Relaxed structures from a DFT study of the aqueous equilibrium [Ru(C2H3N3)(H2O)5]³⁺ ⇌ [Ru(C2H3N3)(OH)(H2O)4]²⁺ + H⁺; ligand, in any protonation state: 1,2,4-triazole

They can include metastable forms and fragments. Learned potentials proposed many of the starting structures.

A dissolved species (2 C, 13 H, 3 N, 5 O and 1 Ru atoms, charge +3, doublet), relaxed in B3LYP-D4 in a continuum of water:
24
pbc="F F F"
Ru -0.545 0.413 -0.546
C 2.537 -1.561 1.238
N 1.712 -1.591 2.319
C 0.574 -0.963 1.961
N 0.711 -0.571 0.707
N 1.942 -0.945 0.246
H 3.537 -1.989 1.218
H -0.296 -0.813 2.596
O 1.027 0.411 -1.84
O -1.833 1.424 -1.891
O -1.218 -1.342 -1.319
O -2.124 0.403 0.763
O 0.112 2.189 0.201
H 1.91 -2.008 3.231
H 1.753 -0.143 -1.453
H 0.851 0.108 -2.75
H -1.939 2.377 -1.723
H -1.587 1.345 -2.83
H -1.876 -1.29 -2.037
H -0.561 -2.017 -1.57
H -1.964 0.715 1.672
H -2.946 0.823 0.452
H 0.787 2.18 0.904
H -0.564 2.846 0.449

A dissolved species (2 C, 13 H, 3 N, 5 O and 1 Ru atoms, charge +3, doublet), relaxed in B3LYP-D4 in a continuum of water:
24
pbc="F F F"
Ru 0.253 0.62 -0.542
C -0.543 -2.785 1.54
N -1.64 -2.108 1.974
C -1.601 -0.89 1.399
N -0.517 -0.837 0.647
N 0.153 -2.026 0.731
H -0.296 -3.804 1.832
H -2.334 -0.099 1.535
O 1.488 -0.849 -1.22
O 1.569 1.127 0.913
O 1.1 2.048 -1.858
O -1.039 2.091 0.095
O -1.084 0.158 -1.997
H -2.36 -2.452 2.613
H 2.427 -0.625 -1.354
H 1.42 -1.625 -0.606
H 2.204 1.839 0.709
H 2.05 0.422 1.384
H 2.02 1.86 -2.117
H 1.097 2.97 -1.545
H -0.784 3.011 -0.102
H -1.337 2.076 1.022
H -1.226 -0.78 -2.222
H -1.018 0.659 -2.831

A dissolved species (2 C, 13 H, 3 N, 5 O and 1 Ru atoms, charge +3, doublet), relaxed in B3LYP-D4 in a continuum of water:
24
pbc="F F F"
Ru -0.249 -0.414 0.71
C 0.36 2.041 -2.479
N 0.902 0.936 -3.059
C 0.818 -0.061 -2.155
N 0.247 0.429 -1.07
N -0.044 1.75 -1.267
H 0.283 3.012 -2.964
H 1.16 -1.083 -2.302
O -1.311 1.298 1.009
O 1.395 0.395 1.572
O -0.874 -1.207 2.574
O 0.772 -2.173 0.388
O -1.882 -1.272 -0.137
H 1.298 0.869 -3.998
H -1.031 1.968 0.335
H -1.282 1.702 1.896
H 1.529 0.219 2.522
H 1.605 1.334 1.408
H -0.264 -1.834 3.001
H -1.078 -0.536 3.249
H 0.975 -2.709 1.177
H 1.584 -2.148 -0.149
H -2.461 -1.788 0.454
H -2.452 -0.731 -0.715

A dissolved species (2 C, 13 H, 3 N, 5 O and 1 Ru atoms, charge +3, doublet), relaxed in B3LYP-D4 in a continuum of water:
24
pbc="F F F"
Ru 0.226 -0.253 -0.791
C -1.575 0.731 2.722
N -0.53 1.59 2.866
C 0.25 1.444 1.776
N -0.306 0.528 1.005
N -1.455 0.076 1.594
H -2.381 0.619 3.444
H 1.172 1.987 1.576
O 0.657 -1.092 -2.687
O -0.507 1.386 -1.736
O -1.644 -1.067 -0.771
O 2.088 0.629 -0.844
O 0.999 -1.877 0.14
H 2.722 0.274 -1.493
H -1.391 1.714 -1.49
H 0.172 -1.912 -2.886
H 0.468 -2.324 0.825
H -2.013 -0.967 0.145
H -0.363 2.228 3.647
H -1.731 -1.996 -1.051
H 1.412 -2.562 -0.416
H 1.595 -1.29 -2.861
H 2.573 0.73 -0.005
H -0.439 1.403 -2.709

A dissolved species (2 C, 13 H, 3 N, 5 O and 1 Ru atoms, charge +3, doublet), relaxed in B3LYP-D4 in a continuum of water:
24
pbc="F F F"
Ru 0.115 -0.212 0.767
C 0.343 0.355 -3.237
N -0.808 1.064 -3.047
C -1.088 1.012 -1.735
N -0.138 0.294 -1.154
N 0.764 -0.121 -2.095
H 0.822 0.219 -4.205
H -1.941 1.475 -1.243
O -0.924 -1.925 0.443
O -1.647 0.761 1.355
O 1.151 1.507 1.072
O 0.404 -0.782 2.741
O 1.887 -1.123 0.16
H -1.499 1.484 1.991
H 1.312 -0.992 3.023
H -1.611 -2.172 1.09
H 1.959 -2.068 0.386
H 0.925 2.05 1.849
H -1.356 1.547 -3.764
H 0.007 -0.222 3.432
H -2.302 0.174 1.773
H 1.922 -1.062 -0.824
H 2.123 1.464 1.005
H -0.418 -2.728 0.22

A dissolved species (2 C, 13 H, 3 N, 5 O and 1 Ru atoms, charge +3, doublet), relaxed in B3LYP-D4 in a continuum of water:
24
pbc="F F F"
Ru -0.112 -0.763 -0.23
C -0.512 3.11 0.886
N 0.852 3.076 0.937
C 1.225 1.834 0.591
N 0.123 1.142 0.341
N -0.972 1.94 0.525
H -1.108 3.991 1.115
H 2.247 1.466 0.529
O -0.409 -2.737 -0.797
O -2.152 -0.353 -0.322
O -0.259 -1.316 1.716
O 1.953 -1.131 -0.192
O 0.046 -0.189 -2.17
H -1.226 -2.948 -1.282
H -1.148 -1.346 2.114
H 2.229 -1.763 0.497
H -0.776 -0.018 -2.665
H -2.282 0.561 0.025
H 0.324 -3.19 -1.251
H -2.711 -0.942 0.215
H 0.233 -2.104 2.011
H 1.474 3.846 1.189
H 0.655 -0.68 -2.751
H 2.305 -1.486 -1.028

A dissolved species with 12 outer waters (2 C, 37 H, 3 N, 17 O and 1 Ru atoms, charge +3, doublet), relaxed in B3LYP-D4 in a continuum of water:
60
pbc="F F F"
Ru 0.169 -0.387 0.438
C 1.28 -3.803 2.325
N 0.743 -3.197 3.423
C 0.303 -1.997 3.012
N 0.569 -1.883 1.718
N 1.185 -3.021 1.278
H 1.72 -4.798 2.337
H -0.185 -1.251 3.632
O 1.469 -1.292 -0.942
O -0.203 1.08 -0.991
O -1.439 -1.413 -0.234
O -1.078 0.516 1.862
O 1.725 0.698 1.161
H 0.681 -3.589 4.395
H 1.522 -2.252 -0.783
H 1.185 -1.126 -1.879
H -1.038 1.631 -0.948
H -0.098 0.709 -1.912
H -2.279 -0.896 -0.2
H -1.394 -2.013 -1.053
H -0.717 1.414 2.104
H -1.991 0.627 1.498
H 2.473 0.932 0.524
H 1.402 1.538 1.595
O 3.585 1.534 -0.473
H 3.018 2.223 -0.894
H 3.799 0.91 -1.184
O -3.314 0.473 0.359
H -4.248 0.452 0.616
H -3.159 1.334 -0.091
O 0.612 -4.294 5.943
H 0.963 -3.726 6.648
H -0.292 -4.507 6.228
O -0.397 4.415 0.29
H -0.451 5.38 0.365
H 0.356 4.225 -0.318
O -1.315 -1.647 -4.588
H -0.99 -2.15 -5.38
H -2.14 -1.216 -4.859
O 1.569 3.252 -1.288
H 0.973 2.471 -1.245
H 1.564 3.526 -2.218
O 0.912 3.658 4.777
H 0.139 4.036 5.226
H 1.568 4.373 4.782
O 0.366 2.688 2.279
H 0.107 3.421 1.672
H 0.551 3.082 3.166
O -2.262 2.732 -0.8
H -2.571 3.082 -1.65
H -1.728 3.455 -0.386
O 0.493 -0.221 -3.19
H 1.111 0.229 -3.786
H -0.161 -0.695 -3.768
O -1.359 -3.038 -2.235
H -1.358 -2.578 -3.11
H -0.534 -3.546 -2.211
O -0.309 -3.07 -6.669
H -0.305 -2.6 -7.518
H -0.799 -3.889 -6.846

A dissolved species (2 C, 12 H, 3 N, 5 O and 1 Ru atoms, charge +2, doublet), relaxed in B3LYP-D4 in a continuum of water:
23
pbc="F F F"
Ru -0.616 0.44 0.558
C 2.502 -1.555 -1.146
N 2.149 -0.874 -2.268
C 1.087 -0.108 -1.939
N 0.811 -0.321 -0.667
N 1.7 -1.231 -0.162
H 3.33 -2.259 -1.092
H 0.559 0.564 -2.612
O 0.093 -0.929 1.937
O 0.54 1.831 1.186
O -1.989 -1.047 -0.089
O -1.463 1.679 -0.884
O -2.109 1.25 1.865
H 1.477 1.639 1.014
H -2.742 0.598 2.211
H 0.303 -0.575 2.819
H -0.845 2.166 -1.456
H -2.841 -1.091 0.376
H 2.596 -0.928 -3.185
H -2.073 2.342 -0.514
H 0.922 -1.316 1.558
H -1.659 -1.96 -0.155
H -1.732 1.688 2.648

A dissolved species (2 C, 12 H, 3 N, 5 O and 1 Ru atoms, charge +2, doublet), relaxed in B3LYP-D4 in a continuum of water:
23
pbc="F F F"
Ru -0.584 0.351 0.643
C 2.388 -1.608 -1.341
N 2.104 -0.742 -2.35
C 1.101 0.048 -1.912
N 0.791 -0.329 -0.686
N 1.6 -1.371 -0.321
H 3.158 -2.376 -1.39
H 0.636 0.852 -2.479
O -0.013 -1.273 1.786
O 0.679 1.521 1.477
O -2.074 -0.886 -0.237
O -1.299 1.875 -0.588
O -2.01 0.954 2.125
H 1.598 1.271 1.281
H -1.617 1.498 2.829
H 0.2 -1.086 2.717
H -0.63 2.382 -1.081
H -2.933 -0.925 0.217
H 2.559 -0.695 -3.263
H -1.852 2.533 -0.132
H 0.792 -1.658 1.358
H -1.828 -1.804 -0.443
H -2.765 1.469 1.79

A dissolved species (2 C, 12 H, 3 N, 5 O and 1 Ru atoms, charge +2, doublet), relaxed in B3LYP-D4 in a continuum of water:
23
pbc="F F F"
Ru 0.821 0.404 -0.237
C -2.83 -1.407 -0.209
N -3.048 -0.654 0.902
C -1.926 0.067 1.11
N -1.062 -0.243 0.162
N -1.627 -1.17 -0.673
H -3.556 -2.097 -0.633
H -1.772 0.774 1.921
O 1.108 1.262 1.638
O 0.196 2.056 -0.972
O 1.629 -1.383 0.583
O 2.814 0.997 -0.767
O 0.575 -0.571 -2.043
H -3.894 -0.636 1.474
H 0.372 1.788 1.997
H 1.899 1.825 1.708
H -0.76 2.042 -1.152
H 1.165 -2.217 0.396
H 2.574 -1.55 0.427
H 2.835 1.793 -1.326
H 3.401 1.191 -0.016
H 1.316 -1.134 -2.33
H -0.231 -1.139 -1.96

A dissolved species (2 C, 12 H, 3 N, 5 O and 1 Ru atoms, charge +2, doublet), relaxed in B3LYP-D4 in a continuum of water:
23
pbc="F F F"
Ru -0.076 -0.224 -0.416
C 1.289 1.581 1.59
N 0.216 0.803 1.25
C -0.609 0.906 2.337
N -0.086 1.677 3.264
N 1.134 2.117 2.78
H 2.15 1.735 0.942
H -1.569 0.399 2.414
O -2.147 -0.213 -0.084
O -0.167 1.513 -1.489
O 0.009 -1.975 0.635
O -0.396 -1.302 -2.195
O 1.989 -0.25 -0.77
H -2.655 -0.693 -0.761
H -2.547 0.674 -0.039
H -1.007 1.71 -1.94
H 0.554 1.679 -2.124
H -0.812 -2.495 0.699
H 0.732 -2.592 0.419
H 0.37 -1.737 -2.609
H -1.127 -1.944 -2.21
H 2.514 -0.698 -0.082
H 2.243 -0.671 -1.61

A dissolved species (2 C, 12 H, 3 N, 5 O and 1 Ru atoms, charge +2, doublet), relaxed in B3LYP-D4 in a continuum of water:
23
pbc="F F F"
Ru 0.087 0.426 0.116
C -1.511 -2.076 -0.422
N -0.293 -1.473 -0.258
C 0.595 -2.502 -0.416
N -0.023 -3.637 -0.653
N -1.381 -3.361 -0.663
H -2.458 -1.542 -0.365
H 1.675 -2.38 -0.344
O -1.05 0.986 -1.509
O -1.605 0.516 1.338
O 0.49 2.444 0.535
O 1.772 0.326 -1.114
O 1.233 -0.108 1.743
H -1.835 1.532 -1.325
H -0.565 1.422 -2.233
H -1.494 1.082 2.123
H -2.412 0.835 0.895
H 1.332 2.811 0.215
H -0.202 3.098 0.336
H 2.612 0.149 -0.654
H 1.92 1.134 -1.637
H 0.928 0.226 2.606
H 2.185 0.092 1.686

A dissolved species (2 C, 12 H, 3 N, 5 O and 1 Ru atoms, charge +2, doublet), relaxed in B3LYP-D4 in a continuum of water:
23
pbc="F F F"
Ru 0.084 -0.896 0.329
C 0.48 2.677 -1.587
N 0.548 3.19 -0.33
C 0.424 2.148 0.522
N 0.283 1.051 -0.198
N 0.32 1.377 -1.527
H 0.551 3.272 -2.495
H 0.436 2.213 1.607
O -0.426 -0.489 2.305
O -1.984 -0.841 -0.145
O -0.121 -2.96 0.872
O 1.932 -1.046 0.808
O 0.504 -1.29 -1.655
H -0.063 -1.95 -2.091
H 0.729 -3.434 0.897
H -2.256 -0.351 -0.94
H -0.993 0.286 2.463
H 2.452 -0.28 0.513
H 0.667 4.171 -0.073
H -0.846 -1.236 2.767
H -0.69 -3.48 0.278
H -2.448 -1.696 -0.173
H 0.419 -0.437 -2.148

A dissolved species (2 C, 12 H, 3 N, 5 O and 1 Ru atoms, charge +2, doublet), relaxed in B3LYP-D4 in a continuum of water:
23
pbc="F F F"
Ru 0.107 -0.836 0.308
C 0.537 2.728 -1.621
N 0.531 3.252 -0.366
C 0.378 2.216 0.487
N 0.291 1.111 -0.229
N 0.392 1.426 -1.557
H 0.647 3.316 -2.529
H 0.334 2.289 1.571
O -0.44 -0.432 2.273
O -1.951 -0.789 -0.211
O -0.087 -2.897 0.863
O 1.969 -0.846 0.769
O 0.57 -1.243 -1.668
H 0.002 -1.895 -2.114
H 0.708 -3.432 0.695
H -2.209 -0.313 -1.019
H -1.027 0.331 2.419
H 2.2 -1.642 1.278
H 0.625 4.237 -0.113
H -0.848 -1.187 2.734
H -0.813 -3.364 0.416
H -2.419 -1.641 -0.226
H 0.505 -0.39 -2.162

A dissolved species (2 C, 12 H, 3 N, 5 O and 1 Ru atoms, charge +2, doublet), relaxed in B3LYP-D4 in a continuum of water:
23
pbc="F F F"
Ru 0.565 0.157 0.763
C -1.369 -1.331 -2.497
N -0.946 -0.19 -3.103
C -0.254 0.507 -2.176
N -0.265 -0.187 -1.054
N -0.964 -1.347 -1.251
H -1.956 -2.104 -2.99
H 0.223 1.472 -2.335
O 0.166 -1.836 1.124
O 2.327 -0.252 0.136
O 1.442 0.508 2.687
O -1.34 0.657 1.56
O 0.882 2.184 0.426
H -1.115 0.09 -4.07
H -0.22 -2.05 1.992
H -0.46 -2.141 0.423
H 2.318 -0.644 -0.753
H 2.329 0.119 2.776
H 0.93 0.163 3.439
H -1.412 0.71 2.528
H -2.109 0.15 1.25
H 1.006 2.709 1.237
H 0.223 2.657 -0.112

A dissolved species (2 C, 12 H, 3 N, 5 O and 1 Ru atoms, charge +2, doublet), relaxed in B3LYP-D4 in a continuum of water:
23
pbc="F F F"
Ru 0.508 0.042 0.807
C -0.969 0.627 -2.942
N -0.941 -0.73 -3.019
C -0.475 -1.177 -1.832
N -0.237 -0.127 -1.069
N -0.544 1.013 -1.763
H -1.299 1.278 -3.749
H -0.328 -2.22 -1.561
O 0.101 -1.934 1.309
O 2.275 -0.432 0.245
O 1.313 0.355 2.77
O -1.414 0.551 1.554
O 0.817 2.025 0.326
H -1.217 -1.305 -3.816
H 0.135 -2.133 2.261
H -0.737 -2.305 0.98
H 2.354 -0.474 -0.723
H 2.278 0.235 2.803
H 0.956 -0.226 3.463
H -2.001 1.08 0.987
H -1.446 0.955 2.439
H 0.584 2.676 1.012
H 0.288 2.225 -0.482

A dissolved species (2 C, 12 H, 3 N, 5 O and 1 Ru atoms, charge +2, doublet), relaxed in B3LYP-D4 in a continuum of water:
23
pbc="F F F"
Ru -0.008 0.907 0.072
C -0.11 -3.159 -0.208
N 1.059 -3.092 0.484
C 1.306 -1.782 0.704
N 0.321 -1.09 0.165
N -0.575 -1.95 -0.412
H -0.574 -4.087 -0.534
H 2.165 -1.378 1.234
O 1.244 1.037 -1.568
O -0.443 3.004 -0.032
O -1.594 0.446 -1.262
O -1.339 0.812 1.648
O 1.465 1.205 1.272
H -1.863 -0.004 1.736
H -1.735 -0.527 -1.231
H -0.737 3.302 -0.91
H 1.278 0.262 -2.157
H 1.517 2.131 1.564
H 1.642 -3.876 0.782
H 0.295 3.592 0.205
H -2.453 0.876 -1.117
H 1.104 1.815 -2.136
H -1.965 1.555 1.701

A dissolved species with 12 outer waters (2 C, 36 H, 3 N, 17 O and 1 Ru atoms, charge +2, doublet), relaxed in B3LYP-D4 in a continuum of water:
59
pbc="F F F"
Ru -0.609 -0.71 -0.129
C 0.612 -3.016 -3.331
N 1.086 -1.826 -3.777
C 0.736 -0.912 -2.848
N 0.078 -1.523 -1.877
N -0.002 -2.855 -2.181
H 0.726 -3.959 -3.861
H 0.944 0.153 -2.906
O 0.223 -2.286 0.875
O 1.039 0.344 0.065
O -2.418 -1.784 -0.164
O -1.585 0.808 -1.113
O -1.292 0.203 1.673
H 1.776 0.012 -0.473
H -1.936 -0.355 2.165
H 0.364 -2.149 1.86
H -1.11 1.231 -1.885
H -2.879 -1.745 0.708
H 1.612 -1.645 -4.665
H -1.816 1.571 -0.515
H 1.084 -2.617 0.494
H -2.333 -2.755 -0.397
H -0.527 0.401 2.269
O 0.703 -1.891 3.447
H 0.887 -0.923 3.401
H -0.092 -1.974 3.995
O 0.758 2.997 -0.443
H 0.907 2.039 -0.228
H -0.171 3.15 -0.156
O -0.173 2.195 -2.916
H 0.264 2.652 -2.158
H -0.68 2.882 -3.375
O -3.291 -1.489 2.412
H -4.163 -1.129 2.639
H -3.172 -2.262 2.988
O 1.124 0.711 2.762
H 1.151 1.657 3.041
H 1.321 0.683 1.794
O -1.917 3.052 0.325
H -1.91 3.111 1.318
H -2.524 3.74 0.012
O 2.532 -3.068 -0.199
H 3.117 -3.552 0.406
H 2.376 -3.682 -0.935
O -1.964 -4.287 -0.908
H -1.157 -3.929 -1.366
H -1.629 -4.811 -0.164
O 2.111 4.575 1.306
H 3.062 4.409 1.224
H 1.684 4 0.618
O 0.973 3.368 3.436
H 1.444 3.871 2.717
H 1.313 3.711 4.275
O -1.748 3.219 3.016
H -2.01 2.36 3.381
H -0.782 3.29 3.209
O 2.481 -1.416 -6.125
H 3.362 -1.03 -5.992
H 2.042 -0.814 -6.747
